Relaxed point defects in Ba2TaO5 (Pnma)

Each is one defect in a periodic cell, named by the atoms that it adds and removes. Nearby atoms may have rearranged, and its site needn't be the most stable one. Unless it was free, the lattice is the bulk crystal's, which may come from another functional.

One interstitial He atom (Ba16HeO40Ta8, net moment 8 μB), relaxed in r2SCAN with the lattice free:
65
Lattice="7.6432 5.8855 -0.0075 -7.6261 5.8635 0.0086 -0.0378 -17.6225 11.5045" pbc="T T T"
Ta -6.127 4.391 0.685
Ta 1.497 4.405 0.683
Ba -2.545 4.381 0.998
Ba 5.084 4.424 0.958
O -2.104 1.46 1.1
O -2.056 7.456 1.194
O 2.516 -0.025 1.289
O -5.088 2.972 1.326
O 2.544 2.985 1.301
O 2.521 5.847 1.306
O 0.043 -1.46 1.993
O 0.063 4.377 2.014
Ba 0.161 1.464 2.432
Ba 0.18 7.35 2.472
Ba -3.672 1.449 3.234
Ba 3.941 1.491 3.218
O -3.822 -1.429 3.724
O 3.793 -1.393 3.687
O -1.343 -2.925 4.315
O 6.334 -0.02 4.348
O -1.366 2.992 4.283
O -1.274 -0.07 4.4
O 1.71 -4.439 4.619
O 1.657 1.485 4.619
Ba -6.384 -1.461 4.771
Ba 1.244 -1.47 4.767
Ta -2.331 -1.501 5.013
Ta 5.276 -1.427 4.969
O -3.868 -2.932 5.692
O 3.793 -2.925 5.71
O 3.805 0.013 5.702
O 3.854 -5.858 5.767
Ta -5.324 -4.422 6.448
Ta 2.329 -4.403 6.451
Ba 6.441 -4.293 6.507
Ba -1.258 -4.408 6.677
O -1.714 -7.368 6.799
O -1.718 -1.667 6.824
O 1.274 -8.856 7.097
O -6.352 -5.853 7.081
O 1.335 -5.847 7.114
O 1.274 -2.983 7.07
O -3.856 -4.397 7.742
O 3.806 -4.293 7.734
Ba -3.972 -7.355 8.227
Ba 3.606 -7.413 8.211
He 5.589 -5.716 8.289
Ba -0.157 -13.257 8.974
Ba -0.21 -7.356 9.009
O -0.087 -4.416 9.44
O -0.14 -10.351 9.487
O 5.071 -8.822 10.135
O -2.58 -5.828 10.137
O -2.561 -8.829 10.18
O 2.055 -13.207 10.343
O 2.044 -7.383 10.333
O -2.732 -11.665 10.392
Ba -5.125 -10.292 10.509
Ba 2.489 -10.292 10.514
Ta -1.571 -10.275 10.846
Ta 6.087 -10.268 10.751
O -0.039 -14.682 11.483
O -0.069 -11.741 11.48
O -0.022 -8.803 11.496
O -0.032 -5.87 11.458

One Ta vacancy (Ba32O80Ta15, net moment 11 μB), relaxed in r2SCAN:
127
Lattice="-7.6324 0 11.4569 0 0 -22.9138 15.2649 -11.7262 -11.4569" pbc="T T T"
O 11.511 -11.707 -28.642
Ta 10.138 -10.269 -27.882
O 8.997 -8.817 -27.353
O 11.212 -10.259 -26.296
Ba 7.539 -7.357 -25.449
O 12.929 -11.702 -24.391
O 5.089 -5.811 -24.239
Ba 10.284 -10.251 -23.841
O 7.582 -8.79 -22.936
Ta 9.094 -7.343 -22.183
Ta 1.467 -1.445 -22.174
Ba 5.052 -7.326 -21.953
O 13.113 -10.266 -21.851
O 5.546 -4.421 -21.791
O 2.502 -2.845 -21.492
O 10.028 -11.723 -21.425
O 10.066 -8.751 -21.407
O 7.597 -7.305 -20.919
O -0.055 -1.502 -20.939
Ba 7.678 -10.273 -20.503
Ba 4.012 -4.428 -19.679
Ba 11.618 -10.283 -19.638
O 4.025 -7.123 -19.34
O -1.284 -0.058 -18.566
O 6.399 -8.792 -18.527
O 6.463 -5.962 -18.405
Ba 1.183 -1.635 -18.37
Ba 8.886 -7.251 -18.309
O 1.776 -4.328 -18.323
O 9.201 -10.445 -18.12
Ta 5.319 -7.399 -17.9
Ta -2.363 -1.436 -17.914
O 3.891 -8.83 -17.19
O 3.841 -5.843 -17.201
O 11.072 -8.789 -17.048
O 8.782 -10.425 -16.83
Ta 2.35 -4.365 -16.475
O 11.576 -10.833 -16.258
O 8.84 -11.616 -16.237
Ba -1.245 -4.298 -16.214
Ba 5.951 -10.285 -16.067
O -1.724 -1.526 -16.05
O 10.983 -9.669 -16.014
O 5.943 -7.344 -16.028
O 1.293 -5.771 -15.862
O 1.362 -2.878 -15.87
O 3.786 -4.37 -15.155
Ba 3.667 -7.373 -14.705
Ba -3.978 -1.447 -14.721
Ba -0.199 -1.5 -13.883
Ba 7.39 -7.267 -13.843
O 7.616 -9.984 -13.684
O -0.059 -4.384 -13.516
O 12.664 -11.658 -12.913
O 5.183 -8.825 -12.768
O 5.122 -5.808 -12.812
O -2.519 -2.954 -12.779
O 2.13 -7.411 -12.535
O -5.493 -1.414 -12.527
Ba 2.516 -4.395 -12.394
Ba 10.046 -10.269 -12.292
Ta 6.288 -10.28 -12.208
Ta -1.483 -4.394 -12.168
O 7.676 -11.666 -11.469
O 15.204 -11.723 -11.509
O 7.688 -8.789 -11.48
O 7.619 -5.856 -11.455
O 0.02 -5.847 -11.509
O -0.052 -2.876 -11.418
Ta 9.118 -7.299 -10.74
Ta 1.404 -1.437 -10.742
Ba 5.07 -7.37 -10.537
Ba -2.429 -1.418 -10.534
O 13.091 -10.257 -10.41
O 5.539 -4.375 -10.355
O 2.515 -2.883 -10.218
O 10.145 -8.717 -10.063
O 2.485 -5.908 -10.103
O 7.646 -7.307 -9.44
O 0.042 -1.689 -9.339
Ba 7.769 -10.249 -8.982
Ba 0.18 -4.382 -8.975
Ba 3.98 -4.367 -8.258
Ba 11.57 -10.267 -8.164
O 3.915 -7.212 -7.714
O -3.773 -1.323 -7.574
O 6.144 -8.84 -7.156
O -1.353 -0.033 -7.16
O 6.595 -5.954 -6.986
O -1.176 -2.97 -7.023
O 1.771 -4.541 -6.877
O 9.309 -10.254 -6.836
Ba 9.16 -7.375 -6.705
Ba 1.488 -1.419 -6.736
Ta 5.414 -7.256 -6.458
Ta -2.206 -1.558 -6.469
O 3.964 -5.876 -5.769
O 3.768 -2.94 -5.757
O -3.746 -2.847 -5.739
Ta 2.342 -4.444 -5.032
Ba 6.753 -10.267 -4.93
Ba -1.24 -4.53 -4.747
O 5.885 -7.543 -4.622
O -1.77 -1.252 -4.643
O 1.212 -3.079 -4.453
O 8.991 -11.717 -4.443
O 1.419 -5.991 -4.433
O 3.739 -4.37 -3.669
Ba 3.747 -7.093 -3.154
Ba -3.936 -1.585 -3.191
Ba -0.108 -1.443 -2.527
O 7.595 -10.268 -2.034
O -0.014 -4.409 -2.028
O 5.069 -8.831 -1.464
O -2.5 -2.938 -1.373
O 2.107 -7.316 -1.115
O -5.546 -1.438 -1.129
Ba 2.556 -4.329 -0.915
Ta 6.077 -10.258 -0.791
Ta -1.486 -4.373 -0.722
O 0.029 -2.929 -0.018
Ba -2.649 -1.464 0.951
O 2.488 -5.846 1.338
O -5.196 -0.039 1.451
Ba 0.152 -4.448 2.479
O -3.674 -1.67 3.57
O -1.261 -2.906 4.464

One interstitial H atom (Ba16HO40Ta8, net moment 7 μB), relaxed in r2SCAN with the lattice free:
65
Lattice="7.6222 5.9056 0.009 -7.5903 5.8642 -0.0579 0.0979 17.607 11.4058" pbc="T T T"
O -0.062 2.972 -0.009
Ta 1.486 10.347 0.632
Ta 1.448 4.454 0.727
Ba -2.594 4.42 0.948
Ba -2.564 10.294 0.875
O -2.061 7.442 1.08
O 5.501 7.364 1.125
O 2.518 11.787 1.221
O 2.52 5.871 1.319
O -5.145 8.877 1.314
O 2.498 8.915 1.314
O 0.017 10.342 1.938
O 0.007 4.543 2.071
Ba 0.238 7.5 2.407
Ba 0.175 13.233 2.437
Ba -3.628 13.126 3.186
Ba 3.977 13.273 3.173
H 6.749 11.126 3.396
O 3.886 10.548 3.548
O -3.677 10.29 3.637
O 6.424 11.611 4.191
O -1.37 14.692 4.209
O -1.221 8.811 4.348
O -1.199 11.688 4.378
O -5.845 13.214 4.575
O 1.734 13.276 4.578
Ba 1.371 10.27 4.771
Ba 1.369 16.167 4.776
Ta -2.245 10.251 4.968
Ta -2.489 15.984 4.974
O 3.882 11.787 5.584
O -3.748 14.708 5.673
O 3.859 14.711 5.696
O 3.899 17.669 5.74
Ta 2.374 13.237 6.403
Ta 2.422 19.097 6.428
Ba -1.187 19.037 6.536
Ba -1.258 13.164 6.649
O -1.64 16.27 6.696
O 5.989 16.141 6.816
O 1.328 14.649 7.049
O -6.206 17.637 6.97
O 1.291 17.699 6.983
O 1.465 20.559 7.106
O -3.755 19.101 7.648
O 3.809 18.879 7.8
Ba 3.737 16.143 8.193
Ba -3.891 16.167 8.155
Ba -0.101 16.159 8.883
Ba -0.07 22.016 8.899
O 0.058 24.936 9.325
O 0.033 19.141 9.384
O -2.458 17.657 10.035
O 5.164 20.524 10.017
O -2.493 20.511 10.074
O -2.426 23.518 10.084
O -5.452 22.004 10.197
O 2.17 22.027 10.3
Ba 2.615 19.118 10.406
Ba 2.623 24.991 10.403
Ta -1.397 24.97 10.644
Ta -1.441 19.093 10.686
O 0.095 26.473 11.32
O 0.059 17.626 11.373
O 0.102 23.546 11.377
